Relaxed structures: amorphous Ge32Si11S38.2Te18.8

A learned potential made each cell by melting and quenching, and set its density. DFT then relaxed only the atoms.

A cell of the glass (Ge26S31Si9Te15), relaxed in r2SCAN-D3:
81
Lattice="13.2894 0 0 0 13.2894 0 0 0 13.2894" pbc="T T T"
Si 11.477 6.266 0.024
Ge 2.005 2.45 0.113
S 8.365 13.117 0.142
Ge 10.555 3.172 0.477
Ge 2.992 5.347 0.48
S 5.232 4.945 0.604
S 11.965 8.27 0.599
S 5.443 11.382 0.849
Si 10.245 13.086 1.044
Si 3.932 12.782 1.221
Te 2.97 7.888 1.543
Ge 8.312 5.452 1.622
Ge 5.728 7.043 1.615
S 4.608 1.451 1.742
Ge 7.75 1.548 1.69
S 10.922 5.096 1.728
S 10.296 1.654 2.209
Ge 0.554 12.718 2.272
S 7.698 9.501 2.418
S 10.605 11.52 2.491
Te 0.917 2.143 2.568
S 2.851 12.191 3.007
Ge 5.922 10.837 3.127
S 7.883 4.112 3.469
Ge 3.325 1.213 3.749
Te 7.373 0.015 4.09
S 9.798 7.009 4.144
Ge 8.155 8.502 4.347
S 12.721 9.882 4.446
Ge 9.631 12.144 4.475
Ge 13.08 12.133 4.656
S 11.475 3.698 4.754
Si 8.279 5.65 4.874
S 0.583 5.995 4.894
S 6.61 7.014 5.028
S 2.714 8.668 5.258
S 11.241 13.122 5.644
Si 0.964 9.76 5.912
Ge 8.647 10.284 5.941
Ge 9.792 2.744 6.066
Si 12.915 4.464 6.064
Si 1.679 7.128 6.322
S 1.287 11.795 6.387
Te 1.23 2.578 6.625
S 8.715 4.809 6.727
Te 6.15 10.499 6.739
Ge 5.669 0.059 7.139
S 3.011 5.903 7.441
Te 5.744 3.298 7.54
S 0.433 8.415 7.502
S 12.199 5.237 7.926
Te 9.755 8.92 7.939
Ge 11.072 3.251 8.314
Te 6.355 6.854 8.636
Ge 3.841 7.78 8.7
S 3.765 0.077 8.834
Te 7.748 13.149 8.841
Ge 1.66 3.946 8.858
Ge 3.81 2.392 9.119
Ge 7.213 9.405 9.111
S 11.716 12.078 9.33
Ge 7.311 2.342 9.386
Si 10.931 10.25 9.854
Te 12.794 2.033 10.063
Te 9.281 3.835 10.126
S 12.365 8.798 10.493
Ge 10.711 0.27 10.93
Ge 4.927 12.91 10.884
Te 2.963 6.739 11.152
Te 5.443 2.357 11.306
Ge 5.657 5.995 11.287
S 9.627 10.194 11.583
S 9.854 6.729 11.989
Si 10.932 8.572 12.039
S 13.08 5.327 12.313
Te 6.399 8.291 12.502
Ge 3.746 9.085 12.499
Te 2.469 12.961 12.468
Ge 12.826 3.041 12.554
S 11.853 12.97 12.969
S 8.43 3.672 13.286

A cell of the glass (Ge26S31Si9Te15), relaxed in r2SCAN-D3:
81
Lattice="13.2894 0 0 0 13.2894 0 0 0 13.2894" pbc="T T T"
Ge 4.615 8.82 0.05
Ge 7.025 7.599 0.114
Ge 7.354 2.873 0.216
S 8.751 9.063 0.256
S 3.166 1.699 0.372
Te 9.98 2.347 0.512
S 0.47 13.061 0.454
Te 11.966 7.007 0.853
S 8.045 12.408 0.876
Te 4.077 5.367 1.091
S 0.396 3.307 1.218
Te 8.089 5.492 1.481
Ge 2.958 7.736 1.562
Ge 2.558 12.875 1.624
Ge 2.632 3.187 2.233
Ge 6.836 1.543 2.458
Ge 5.694 11.136 2.618
S 10.93 11.624 2.565
Si 8.89 12.202 2.804
Ge 5.972 5.328 2.986
S 5.208 0.08 3.093
S 11.033 4.415 3.346
Ge 12.292 7.471 3.462
S 0.097 9.508 3.548
Ge 11.195 2.137 3.566
S 8.589 0.811 3.755
Ge 3.402 8.188 4.019
S 7.798 10.809 4.041
Si 11.46 10.212 4.127
S 10.311 8.421 4.166
Te 5.892 3.203 4.372
Ge 12.895 5.147 4.513
Te 5.902 7.444 4.458
Te 3.571 10.773 4.453
Te 0.578 1.829 4.938
S 2.048 7.185 5.422
Ge 9.176 4.813 5.652
Ge 0.66 12.401 5.764
Ge 3.69 5.545 6.012
Te 9.979 2.167 6.178
Ge 7.985 12.008 6.192
S 4.11 0.692 6.335
Te 11.485 11.443 6.307
Ge 5.275 11.977 6.378
Te 11.507 5.819 6.902
S 8.134 9.985 7.357
Ge 0.495 2.459 7.452
S 2.303 3.839 7.614
S 7.93 5.415 7.686
Ge 11.453 3.377 7.862
S 6.93 1.96 8.007
S 4.144 6.339 8.165
Si 3.541 0.113 8.275
Te 0.945 0.005 8.447
S 4.451 11.518 8.495
Si 7.711 3.767 8.872
S 9.467 12.723 8.923
Si 2.544 5.384 9.14
Si 8.76 10.723 9.245
S 0.747 6.447 9.542
S 3.835 1.48 9.894
Si 5.923 1.956 9.882
S 10.152 9.335 10.145
Te 9.93 3.161 10.196
S 6.258 3.999 10.429
S 7.27 10.657 10.763
Ge 9.087 0.523 10.89
Te 3.975 8.414 10.914
S 3.069 4.709 11.08
S 7.504 7.134 11.229
Ge 2.341 10.545 11.226
S 6.831 0.69 11.317
S 0.235 2.262 11.331
Si 8.485 9.022 11.436
Ge 1.116 5.717 11.675
Ge 12.517 4.218 12.518
S 0.685 9.826 12.681
Te 4.241 11.456 13.074
Ge 10.151 13.014 13.11
Si 1.01 1.691 13.169
Ge 1.006 7.723 13.233

A cell of the glass (Ge25S30Si9Te15), relaxed in r2SCAN-D3:
79
Lattice="13.1856 0 0 0 13.1856 0 0 0 13.1856" pbc="T T T"
Si 1.268 3.91 0.392
Ge 8.093 5.153 0.352
Si 3.09 12.329 0.457
Ge 5.919 1.136 0.851
Ge 4.509 4.668 0.869
S 7.004 12.382 1.093
S 12.741 4.883 1.24
Ge 11.089 10.893 1.353
S 9.815 2.329 1.676
S 1.929 8.76 1.824
Si 3.596 10.056 1.847
Ge 12.07 1.637 1.996
S 9.196 5.817 2.167
S 2.062 3.083 2.257
Ge 5.93 7.374 2.536
S 3.131 12.032 2.567
Te 8.81 10.181 2.883
S 4.186 5.955 2.986
Si 0.455 4.267 3.087
S 5.157 9.402 3.113
Te 6.058 1.754 3.382
Te 11.973 12.56 3.488
Ge 8.761 1.87 3.716
Ge 8.095 6.963 3.809
Ge 9.363 12.597 3.965
S 12.418 2.831 4.12
S 1.025 5.805 4.375
Ge 4.712 4.236 4.593
Ge 10.426 4.015 4.933
Te 12.023 8.747 4.866
S 7.016 5.053 5.072
Ge 12.092 6.154 5.304
Ge 9.481 9.349 5.446
Ge 5.681 12.079 5.682
S 3.583 11.156 5.98
S 5.971 8.223 6.53
Te 9.355 12.096 6.523
Ge 11.675 0.539 6.775
Si 6.269 6.105 6.792
S 1.852 0.897 7.012
S 4.525 5.013 7.15
Te 2.062 8.007 7.329
S 5.344 0.307 7.446
Te 10.651 2.999 7.387
Si 3.37 12.658 7.455
Ge 13.112 6.426 7.564
S 7.652 6.227 8.416
Si 6.971 8.259 8.421
Te 1.301 4.328 8.465
S 8.595 9.544 8.829
Ge 3.294 6.085 8.951
Ge 0.638 9.655 9.113
Ge 1.288 0.627 9.232
Te 11.663 7.68 9.299
S 2.746 11.984 9.395
Te 11.983 13.019 9.371
Ge 7.99 3.596 9.924
S 5.641 8.908 9.956
Ge 2.278 2.653 10.5
Si 7.357 10.066 10.511
S 7.203 12.166 10.693
S 5.893 3.918 11.043
Te 2.043 8.353 11.107
Ge 13.07 6.571 11.33
S 8.348 1.768 11.565
Te 9.856 5.033 11.62
S 0.615 2.535 12.113
S 8.134 9.611 12.438
Ge 10.465 2.214 12.455
Si 8.17 11.774 12.581
Ge 6.897 3.036 12.812
S 2.679 5.28 12.794
Te 0.718 12.128 12.801
S 10.176 12.376 12.839
S 3.895 1.001 13.009
S 4.173 10.58 13.025
Te 6.013 6.81 13.121
Te 11.794 8.32 13.093
Ge 0.866 9.488 13.126

A cell of the glass (Ge26S31Si9Te15), relaxed in r2SCAN-D3:
81
Lattice="13.2894 0 0 0 13.2894 0 0 0 13.2894" pbc="T T T"
Ge 5.334 6.867 0.243
S 0.966 5.485 0.522
S 1.842 0.029 0.601
Ge 6.825 1.93 0.741
S 10.313 3.729 0.751
S 10.407 9.951 0.779
Ge 8.141 4.055 0.863
Si 13.077 12.79 0.907
Te 8.145 13.028 1
Ge 2.138 11.139 1.183
S 2.982 7.896 1.56
S 13.277 10.797 1.663
Ge 2.858 2.844 1.979
S 7.695 8.534 2.022
S 12.056 0.867 2.145
Si 2.11 6.052 2.259
S 3.839 4.862 2.541
Si 9.707 8.972 2.495
Ge 6.194 12.28 2.714
S 7.727 4.978 2.84
Te 5.352 1.704 2.971
S 10.963 7.32 3.077
Ge 9.478 3.616 3.65
Ge 12.782 4.456 3.837
Te 2.967 11.56 3.842
S 0.842 6.391 3.863
Ge 13.136 0.517 4.162
S 9.851 10.097 4.314
Te 1.489 2.622 4.474
Ge 0.286 11.24 4.67
Ge 7.274 2.206 4.867
Si 10.689 8.249 4.982
S 5.598 8.423 5.103
Te 7.508 12.773 5.203
Te 11.066 1.233 5.653
Ge 4.291 10.149 5.699
S 3.287 5.719 5.818
Ge 9.903 4.959 5.934
S 12.561 8.526 5.986
S 9.284 7.154 6.149
S 12.28 4.947 6.163
Si 4.43 7.344 6.552
Te 3.746 0.792 6.676
Ge 5.648 2.668 6.786
Ge 5.533 12.044 6.801
S 0.528 11.501 6.999
S 3.126 8.953 7.205
Si 4.311 4.626 7.335
Ge 11.993 2.955 7.371
Si 12.221 10.139 7.416
S 10.263 10.914 7.385
S 5.548 6.264 8.039
Te 9.721 3.833 8.392
S 2.75 3.973 8.643
Te 6.605 11.372 8.982
Ge 0.302 1.867 9.079
Ge 2.963 1.756 9.193
S 12.145 0.129 9.259
Te 6.332 2.617 9.304
Ge 11.236 7.039 9.251
Te 8.67 8.075 9.444
S 12.372 9.416 9.427
Ge 10.192 10.485 9.69
Ge 4.612 9.624 9.88
Ge 5.009 0.579 10.484
S 2.957 11.254 10.511
Si 11.571 0.76 11.221
S 9.588 1.354 11.358
Te 13.088 2.81 11.549
Ge 10.299 3.707 11.6
S 11.294 6.64 11.578
S 3.808 6.239 11.874
Ge 9.198 7.342 11.91
Te 7.411 5.346 11.959
S 1.137 8.536 11.996
Ge 2.894 9.962 12.318
S 12.044 12.334 12.397
Te 4.84 2.463 12.483
Te 5.557 9.632 12.578
Si 2.21 7.023 12.983
Ge 8.356 9.312 13.234

A cell of the glass (Ge25S30Si8Te15), relaxed in r2SCAN-D3:
78
Lattice="13.1371 0 0 0 13.1371 0 0 0 13.1371" pbc="T T T"
S 9.246 0.36 0.102
Ge 0.041 5.767 0.793
Ge 3.262 3.235 1.047
S 3.673 8.365 0.971
S 0.563 9.46 1.02
Ge 12.756 2.395 1.248
S 11.507 4.345 1.446
Ge 9.771 6.498 1.936
Si 8.844 12.519 1.93
S 10.127 10.847 2.036
S 6.791 12.032 2.302
Ge 1.991 8.282 2.468
Ge 1.57 11.457 2.514
Te 7.377 8.022 2.853
Te 1.626 2.676 3.269
Te 1.344 5.988 3.274
S 5.773 1.898 3.419
S 9.194 0.721 3.548
Te 8.956 4.366 3.473
Ge 9.116 9.724 3.675
S 12.759 12.292 3.795
Si 7.126 0.324 3.865
S 2.162 9.829 4.058
Ge 1.462 0.478 4.688
Te 11.252 8.482 4.666
Ge 3.829 12.582 4.961
S 4.29 4.505 5.13
Ge 11.298 4.519 5.133
Ge 6.072 7.241 5.2
Si 5.374 2.73 5.371
Ge 12.287 10.798 5.487
Ge 7.716 5.233 5.649
Ge 8.377 10.955 5.669
S 6.859 12.622 5.811
S 4.113 1.318 6.387
Te 11.019 2.058 6.39
S 7.162 3.12 6.471
Ge 0.432 1.589 6.675
Te 7.378 8.946 6.962
Te 10.434 11.699 7.07
Te 9.836 5.575 7.236
Te 1.059 4.045 7.312
Ge 10.234 8.317 7.324
Ge 0.752 10.256 7.298
Te 3.073 11.485 7.432
Ge 3.849 4.216 7.497
Te 0.315 7.74 7.705
S 4.028 6.533 7.964
Ge 1.25 0.122 8.569
S 13.024 11.47 8.97
S 5.448 1.782 9.738
S 6.846 5.16 9.65
Si 4.98 6.245 9.83
Ge 3.074 8.895 9.857
Te 12.015 1.884 10.194
S 8.517 8.067 10.177
S 8.914 11.64 10.233
Ge 1.003 3.646 10.391
Ge 12.655 8.364 10.353
Si 5.795 3.667 10.721
Ge 1.965 1.244 10.786
S 11.546 6.306 10.792
S 5.111 8.11 10.759
S 3.988 4.755 11.077
S 1.627 7.508 11.378
Si 8.735 9.813 11.356
S 2.769 10.651 11.524
Si 9.861 7.23 11.682
Ge 5.889 1.052 11.821
Ge 7.703 12.432 11.961
Te 13.102 0.183 12.108
S 6.775 2.998 12.5
S 10.411 9.147 12.51
S 7.11 10.392 12.643
Si 2.199 9.083 12.748
S 8.753 6.007 12.992
Te 3.592 0.656 13.064
S 1.178 3.707 13.058

A cell of the glass (Ge26S31Si9Te15), relaxed in r2SCAN-D3:
81
Lattice="13.2894 0 0 0 13.2894 0 0 0 13.2894" pbc="T T T"
Ge 10.832 6.24 0
Te 2.896 6.48 0.015
Ge 6.706 7.014 0.099
S 4.739 2.215 0.415
S 0.262 12.515 0.672
Ge 0.646 4.415 0.792
Te 10.28 10.316 0.856
Si 11.468 12.633 0.855
S 8.848 6.455 0.964
S 6.692 12.299 1.086
Si 6.312 3.32 1.327
Ge 0.995 8.121 1.405
Ge 12.61 6.22 1.811
Ge 4.134 10.085 2.412
S 7.672 2.076 2.47
Te 1.7 2.881 2.53
S 10.669 0.045 2.703
Te 5.417 5.231 2.661
Si 7.151 11.537 3.004
S 12.728 10.092 3.222
Ge 9.574 11.402 3.169
S 6.245 9.665 3.409
Ge 9.666 3.175 3.68
Te 2.572 8.108 3.738
Te 2.956 12.085 3.798
Te 12.152 5.656 4.319
Si 7.148 1.45 4.488
Ge 1.303 10.302 4.482
S 6.257 12.804 4.517
Si 11.097 10.236 4.62
Ge 0.394 3.584 4.664
S 8.546 4.958 4.791
Si 6.467 4.638 4.907
S 9.091 1.464 5.233
S 10.349 8.375 5.229
S 5.721 2.69 5.436
S 12.621 1.742 5.456
S 11.605 11.556 6.211
S 5.646 6.006 6.293
S 1.552 3.906 6.579
Ge 7.748 6.957 6.745
Ge 0.28 10.615 6.725
Ge 8.366 11.87 7.027
Si 0.488 2.152 7.22
S 2.162 0.838 7.53
Ge 11.045 8.213 7.509
S 0.036 8.65 7.681
S 6.767 0.112 7.807
Te 11.547 5.567 7.782
Te 6.935 9.588 7.791
Ge 10.545 1.42 8.004
Ge 1.352 12.211 8.266
S 12.591 2.18 8.969
S 3.153 11.12 9.032
Te 8.4 6.124 9.363
Ge 9.135 8.835 9.434
Te 9.757 12.159 9.415
Si 7.925 0.644 9.482
S 9 2.452 9.5
Te 4.458 7.577 9.688
Te 5.069 3.871 9.974
S 1.056 4.978 10.199
Ge 12.196 5.652 10.344
Ge 5.647 9.947 10.295
S 0.335 12.172 10.339
Ge 6.249 6.052 10.929
Ge 1.969 7.617 10.98
Si 2.281 11.489 10.955
S 6.612 0.397 11.186
Te 11.851 7.975 11.535
Ge 6.039 2.453 11.859
S 11.07 4.457 11.881
Te 7.634 9.129 11.937
Ge 2.108 4.034 12.027
S 2.26 9.776 12.214
S 3.371 12.749 12.24
Ge 13.246 0.826 12.293
S 10.922 0.626 12.562
Ge 8.305 11.722 12.739
S 7.609 3.647 12.931
Ge 4.421 10.708 12.87
